Relaxed surfaces of GeSi (F-43m)

Miller indices refer to the conventional cell with roughly a = 5.5 Å. A slab's termination, or an adsorbate's site, needn't be the most stable one. Unless it was free, the lattice is the bulk crystal's, which may come from another functional.

A (110) slab (5 Ge and 5 Si atoms), relaxed in r2SCAN:
10
Lattice="3.921 0 0 0 5.5451 0 0 0 21.7419" pbc="T T F"
Ge 0 5.455 6.667
Si 1.96 1.071 7.434
Si 0 4.318 8.844
Ge 1.96 2.922 8.901
Ge 0 0.088 10.871
Si 1.96 1.493 10.871
Ge 1.96 2.922 12.841
Si 0 4.318 12.898
Si 1.96 1.071 14.308
Ge 0 5.455 15.074

A (110) slab with H added as an adsorbate (10 Ge, 1 H and 10 Si atoms), relaxed in r2SCAN with the first 12 atoms held:
21
Lattice="3.921 5.5451 0 -3.921 5.5451 0 0 0 21.7419" pbc="T T F"
Ge 0 5.455 5.417
Ge 0 11 5.417
Si -1.96 6.616 6.184
Si 1.96 6.616 6.184
Si 0 4.318 7.594
Si 0 9.863 7.594
Ge -1.96 2.922 7.651
Ge 1.96 2.922 7.651
Ge 0 0.088 9.621
Ge 0 5.633 9.621
Si -1.96 7.038 9.621
Si 1.96 7.038 9.621
Ge -1.984 2.868 11.576
Ge 2.001 2.926 11.604
Si -0.01 4.225 11.577
Si 0.051 9.889 11.672
Si -2.168 6.679 13.148
Ge -0.024 5.803 13.328
Si 2.046 6.97 13.492
Ge -0.08 10.913 13.916
H 1.901 7.871 14.672

A (110) slab with H added as an adsorbate (10 Ge, 1 H and 10 Si atoms), relaxed in r2SCAN with the first 12 atoms held:
21
Lattice="3.921 5.5451 0 -3.921 5.5451 0 0 0 21.7419" pbc="T T F"
Ge 0 5.455 5.417
Ge 0 11 5.417
Si -1.96 6.616 6.184
Si 1.96 6.616 6.184
Si 0 4.318 7.594
Si 0 9.863 7.594
Ge -1.96 2.922 7.651
Ge 1.96 2.922 7.651
Ge 0 0.088 9.621
Ge 0 5.633 9.621
Si -1.96 7.038 9.621
Si 1.96 7.038 9.621
Ge -1.935 2.895 11.612
Ge 1.937 2.896 11.612
Si 0.001 9.788 11.564
Si 0.001 4.364 11.693
Si -1.816 6.706 13.199
Si 1.826 6.711 13.206
Ge 0.004 0.137 13.525
Ge 0.005 5.374 13.989
H 0.007 10.267 14.723

A (110) slab (10 Ge and 10 Si atoms), relaxed in r2SCAN with the first 12 atoms held:
20
Lattice="3.921 5.5451 0 -3.921 5.5451 0 0 0 21.7419" pbc="T T F"
Ge 0 5.455 5.417
Ge 0 11 5.417
Si -1.96 6.616 6.184
Si 1.96 6.616 6.184
Si 0 4.318 7.594
Si 0 9.863 7.594
Ge -1.96 2.922 7.651
Ge 1.96 2.922 7.651
Ge 0 0.088 9.621
Ge 0 5.633 9.621
Si -1.96 7.038 9.621
Si 1.96 7.038 9.621
Ge -1.961 2.919 11.589
Ge 1.961 2.917 11.595
Si 0 4.322 11.651
Si 0 9.867 11.651
Si -1.956 6.605 13.057
Si 1.966 6.609 13.056
Ge 0.005 5.45 13.834
Ge 0.003 10.995 13.833

A (110) slab with N added as an adsorbate (8 Ge, 1 N and 8 Si atoms), relaxed in RPBE with the first 8 atoms held:
17
Lattice="3.9892 5.6416 0 -3.9892 5.6416 0 0 0 19.8839" pbc="T T F"
Ge 0 5.584 5.383
Ge 0 11.226 5.383
Si -1.995 6.756 6.206
Si 1.995 6.756 6.206
Si 0 4.425 7.601
Si 0 10.066 7.601
Ge -1.995 2.982 7.723
Ge 1.995 2.982 7.723
Ge -0.021 0.117 9.678
Ge 0.021 5.759 9.678
Si 1.995 7.168 9.707
Si -1.995 7.232 9.804
N 1.995 2.97 10.983
Si 0.512 4.048 11.434
Si -0.512 9.689 11.434
Ge -1.995 3.046 11.587
Ge 1.995 3.687 13.341

A (110) slab with N added as an adsorbate (8 Ge, 1 N and 8 Si atoms), relaxed in RPBE with the first 8 atoms held:
17
Lattice="3.9892 5.6416 0 -3.9892 5.6416 0 0 0 19.8839" pbc="T T F"
Ge 0 5.584 5.383
Ge 0 11.226 5.383
Si -1.995 6.756 6.206
Si 1.995 6.756 6.206
Si 0 4.425 7.601
Si 0 10.066 7.601
Ge -1.995 2.982 7.723
Ge 1.995 2.982 7.723
Ge 0.02 0.129 9.648
Ge -0.016 5.771 9.703
Si 1.971 7.235 9.823
Si -2.034 7.252 9.752
N 1.505 2.745 11.027
Si 0.105 3.844 11.262
Si 0.513 9.634 11.277
Ge -1.779 2.574 12.191
Ge 2.312 3.848 12.398
